Relaxed structures from a DFT study of N on O's site next to interstitial H in In2O3 (Ia-3)

They can include metastable forms, forms that only their symmetry keeps from distorting, and reference structures, such as a clean host or a free molecule. Many lattices were held, and may come from another functional. Learned potentials proposed many of the starting structures, and made any amorphous part.

A supercell with the defect (1 H, 32 In, 1 N and 47 O atoms), relaxed in r2SCAN:
81
Lattice="0 10.157 0 0 0 -10.157 -10.157 0 0" pbc="T T T"
In -10.155 5.076 -10.155
In -5.084 5.082 -10.15
In -2.525 7.269 -10.153
In -7.625 7.956 -10.154
In -0.003 0.001 -10.147
In -5.054 10.144 -10.128
O -6.502 1.346 -9.178
O -3.655 3.737 -9.189
O -8.738 6.418 -9.183
O -1.411 8.814 -9.177
O -0.971 1.43 -8.814
O -9.19 3.651 -8.815
O -4.11 6.505 -8.817
O -6.065 8.712 -8.829
O -3.735 0.968 -8.729
O -6.423 4.117 -8.731
O -1.341 6.042 -8.731
O -8.811 9.191 -8.731
In -5.081 2.544 -7.966
In -10.155 7.615 -7.957
In -7.272 0.003 -7.618
In -2.19 -0.001 -7.619
In -7.966 5.079 -7.616
In -2.885 5.078 -7.618
In -0.001 2.541 -7.272
In -5.083 7.612 -7.274
O -8.815 0.969 -6.504
O -1.341 4.113 -6.503
O -6.422 6.046 -6.505
O -3.74 9.187 -6.521
O -6.042 1.427 -6.427
O -4.112 3.652 -6.42
O -9.188 6.504 -6.414
O -0.97 8.73 -6.418
O -1.426 1.342 -6.048
O -8.733 3.738 -6.045
O -3.653 6.419 -6.048
O -6.501 8.817 -6.049
In -5.068 0.007 -5.094
In -0.005 0 -5.088
In -7.613 2.199 -5.084
In -2.537 2.886 -5.08
In -5.078 5.077 -5.083
In 0.001 5.08 -5.078
In -7.612 7.274 -5.072
In -2.538 7.963 -5.082
O -3.647 1.341 -4.113
O -6.504 3.744 -4.113
O -1.427 6.418 -4.113
O -8.752 8.81 -4.123
O -4.094 8.734 -3.752
O -6.419 0.99 -3.679
O -9.2 1.43 -3.742
O -0.965 3.655 -3.737
O -3.732 4.115 -3.657
O -8.813 6.046 -3.652
O -6.037 6.489 -3.741
O -1.329 9.19 -3.651
In -5.071 2.551 -2.888
In -0.002 7.61 -2.886
In -8.031 0.006 -2.551
In -2.865 -0.001 -2.539
In -7.271 5.08 -2.539
In -2.191 5.077 -2.54
In -0.004 2.548 -2.189
In -5.052 7.589 -2.2
H -5.793 9.905 -2.233
N -6.299 9.294 -1.583
O -1.331 0.969 -1.423
O -8.812 4.113 -1.423
O -3.738 6.034 -1.421
O -4.097 1.433 -1.349
O -6.044 3.659 -1.34
O -0.963 6.497 -1.343
O -9.184 8.709 -1.32
O -8.754 1.35 -0.958
O -1.426 3.741 -0.965
O -6.517 6.43 -0.956
O -3.587 8.818 -0.963
In -2.539 2.196 -0.004
In -7.616 2.88 0.001

A supercell with the defect (1 H, 32 In, 1 N and 47 O atoms), relaxed in HSE06:
81
Lattice="0 10.157 0 0 0 -10.157 -10.157 0 0" pbc="T T T"
In -10.156 5.074 -10.154
In -5.085 5.084 -10.151
In -2.525 7.272 -10.154
In -0.004 0.001 -10.145
In -7.631 7.948 -10.147
In -5.055 10.146 -10.13
O -6.503 1.346 -9.171
O -3.657 3.739 -9.184
O -8.743 6.413 -9.173
O -1.408 8.814 -9.17
O -0.979 1.429 -8.814
O -9.184 3.651 -8.815
O -4.105 6.504 -8.819
O -6.073 8.71 -8.834
O -3.737 0.972 -8.733
O -6.422 4.112 -8.733
O -1.341 6.048 -8.732
O -8.815 9.185 -8.727
In -5.081 2.545 -7.965
In 0 7.614 -7.951
In -7.276 0.003 -7.617
In -2.193 -0.001 -7.62
In -7.964 5.077 -7.614
In -2.883 5.077 -7.618
In -0.001 2.54 -7.274
In -5.083 7.611 -7.279
O -8.817 0.974 -6.501
O -1.34 4.107 -6.501
O -6.421 6.051 -6.504
O -3.741 9.181 -6.524
O -6.047 1.425 -6.428
O -4.106 3.653 -6.42
O -9.183 6.503 -6.412
O -0.977 8.73 -6.415
O -1.424 1.34 -6.054
O -3.654 6.417 -6.055
O -6.5 8.818 -6.055
O -8.734 3.738 -6.05
In -5.064 0.009 -5.098
In -0.006 -0.001 -5.085
In -7.611 2.2 -5.084
In -2.536 2.883 -5.08
In -5.078 5.077 -5.083
In 0.001 5.079 -5.077
In -7.611 7.277 -5.071
In -2.538 7.959 -5.082
O -3.643 1.34 -4.109
O -6.504 3.744 -4.108
O -1.426 6.416 -4.106
O -8.753 8.811 -4.115
O -4.086 8.736 -3.755
O -6.412 0.995 -3.684
O -9.192 1.428 -3.74
O -0.97 3.655 -3.737
O -3.734 4.109 -3.66
O -8.815 6.051 -3.653
O -6.043 6.486 -3.741
O -1.327 9.183 -3.65
In -5.07 2.553 -2.887
In -0.002 7.609 -2.881
In -8.027 0.006 -2.549
In -7.275 5.079 -2.538
In -2.196 5.076 -2.54
In -2.863 10.156 -2.538
In -0.005 2.547 -2.191
In -5.056 7.594 -2.202
H -5.788 9.913 -2.242
N -6.289 9.304 -1.587
O -1.329 0.974 -1.421
O -4.09 1.437 -1.35
O -8.815 4.107 -1.421
O -3.742 6.042 -1.422
O -6.051 3.663 -1.341
O -0.969 6.493 -1.342
O -9.175 8.708 -1.316
O -8.758 1.349 -0.962
O -1.427 3.742 -0.971
O -6.521 6.432 -0.961
O -3.583 8.819 -0.968
In -2.54 2.2 -0.005
In -7.616 2.877 0.001

A supercell with the defect (1 H, 32 In, 1 N and 47 O atoms), relaxed in PBEsol:
81
Lattice="0 10.157 0 0 0 -10.157 -10.157 0 0" pbc="T T T"
In -10.155 5.075 -10.154
In -2.526 7.268 -10.153
In -7.628 7.954 -10.152
In -0.005 0 -10.145
In -5.086 5.083 -10.15
In -5.056 10.144 -10.132
O -6.502 1.346 -9.175
O -3.658 3.737 -9.187
O -8.741 6.416 -9.178
O -1.409 8.812 -9.173
O -0.976 1.428 -8.813
O -9.187 3.652 -8.813
O -4.107 6.503 -8.817
O -6.07 8.711 -8.832
O -3.736 0.97 -8.733
O -6.424 4.115 -8.733
O -1.341 6.044 -8.732
O -8.812 9.188 -8.732
In -5.081 2.544 -7.967
In -10.155 7.614 -7.955
In -7.272 0.002 -7.618
In -7.967 5.077 -7.614
In -2.886 5.077 -7.618
In -2.191 10.156 -7.62
In -0.001 2.54 -7.271
In -5.084 7.611 -7.275
O -8.815 0.971 -6.501
O -1.341 4.11 -6.501
O -6.423 6.048 -6.502
O -3.74 9.183 -6.521
O -6.044 1.425 -6.427
O -4.109 3.654 -6.421
O -9.185 6.502 -6.414
O -0.973 8.731 -6.418
O -1.424 1.341 -6.051
O -3.655 6.419 -6.051
O -6.499 8.817 -6.052
O -8.735 3.736 -6.046
In -5.063 0.008 -5.096
In -0.005 0 -5.087
In -7.612 2.196 -5.083
In -2.537 2.887 -5.08
In -5.078 5.077 -5.083
In 0.001 5.079 -5.077
In -7.611 7.274 -5.071
In -2.538 7.964 -5.082
O -3.645 1.342 -4.111
O -6.503 3.741 -4.11
O -1.426 6.418 -4.111
O -8.754 8.809 -4.118
O -4.09 8.737 -3.752
O -6.413 0.987 -3.677
O -9.195 1.428 -3.74
O -0.967 3.657 -3.736
O -3.732 4.113 -3.66
O -8.813 6.048 -3.654
O -6.04 6.486 -3.739
O -1.329 9.187 -3.652
In -5.069 2.553 -2.888
In -0.003 7.609 -2.886
In -8.032 0.004 -2.546
In -7.272 5.079 -2.538
In -2.192 5.077 -2.539
In -2.866 10.156 -2.538
H -5.79 9.925 -2.261
In -0.004 2.547 -2.188
In -5.055 7.594 -2.197
N -6.289 9.304 -1.589
O -1.331 0.97 -1.421
O -4.094 1.433 -1.35
O -8.812 4.11 -1.42
O -3.74 6.037 -1.42
O -6.047 3.663 -1.341
O -0.966 6.493 -1.343
O -9.181 8.708 -1.318
O -8.757 1.35 -0.959
O -1.426 3.741 -0.967
O -6.518 6.433 -0.958
O -3.586 8.817 -0.964
In -2.54 2.196 -0.004
In -7.616 2.881 0.001

A supercell with the defect (1 H, 32 In, 1 N and 47 O atoms), relaxed in RPBE:
81
Lattice="0 10.157 0 0 0 -10.157 -10.157 0 0" pbc="T T T"
In -10.153 5.075 -10.154
In -2.524 7.265 -10.152
In -7.625 7.961 -10.156
In -0.005 0.001 -10.146
In -5.085 5.083 -10.149
In -5.055 10.141 -10.129
O -6.511 1.339 -9.181
O -3.647 3.743 -9.191
O -8.727 6.413 -9.185
O -1.42 8.817 -9.178
O -0.971 1.439 -8.819
O -9.19 3.642 -8.82
O -4.111 6.515 -8.822
O -6.064 8.7 -8.835
O -3.74 0.966 -8.72
O -6.418 4.118 -8.721
O -1.333 6.039 -8.721
O -8.816 9.194 -8.723
In -5.081 2.544 -7.968
In -10.153 7.615 -7.958
In -7.271 0.003 -7.618
In -7.968 5.079 -7.615
In -2.887 5.077 -7.618
In -2.189 10.156 -7.619
In -0.002 2.542 -7.27
In -5.083 7.611 -7.273
O -8.822 0.967 -6.514
O -1.335 4.115 -6.511
O -6.416 6.043 -6.513
O -3.746 9.188 -6.531
O -6.041 1.436 -6.422
O -4.113 3.642 -6.415
O -9.188 6.515 -6.408
O -0.968 8.721 -6.413
O -1.436 1.336 -6.046
O -8.724 3.744 -6.043
O -3.643 6.413 -6.046
O -6.51 8.823 -6.046
In -5.066 0.007 -5.095
In -0.005 0.001 -5.088
In -7.614 2.197 -5.085
In -2.537 2.888 -5.079
In -10.156 5.08 -5.078
In -5.078 5.076 -5.083
In -7.61 7.273 -5.07
In -2.538 7.965 -5.083
O -3.637 1.335 -4.115
O -6.515 3.748 -4.116
O -1.437 6.413 -4.115
O -8.742 8.816 -4.125
O -4.096 8.724 -3.757
O -6.415 0.986 -3.67
O -9.202 1.441 -3.747
O -0.963 3.646 -3.743
O -6.034 6.497 -3.745
O -3.738 4.117 -3.649
O -8.818 6.044 -3.643
O -1.324 9.192 -3.643
In -5.072 2.551 -2.89
In -0.002 7.61 -2.888
In -8.031 0.005 -2.547
In -7.269 5.08 -2.538
In -2.189 5.076 -2.54
In -2.869 10.156 -2.539
In -0.004 2.548 -2.188
In -5.053 7.591 -2.194
H -5.788 9.915 -2.248
N -6.291 9.3 -1.59
O -1.325 0.966 -1.433
O -8.817 4.114 -1.431
O -3.743 6.029 -1.428
O -4.101 1.442 -1.343
O -6.042 3.651 -1.335
O -0.96 6.505 -1.338
O -9.186 8.7 -1.315
O -8.745 1.344 -0.955
O -1.435 3.746 -0.963
O -6.527 6.426 -0.954
O -3.577 8.822 -0.959
In -2.54 2.195 -0.005
In -7.614 2.881 0
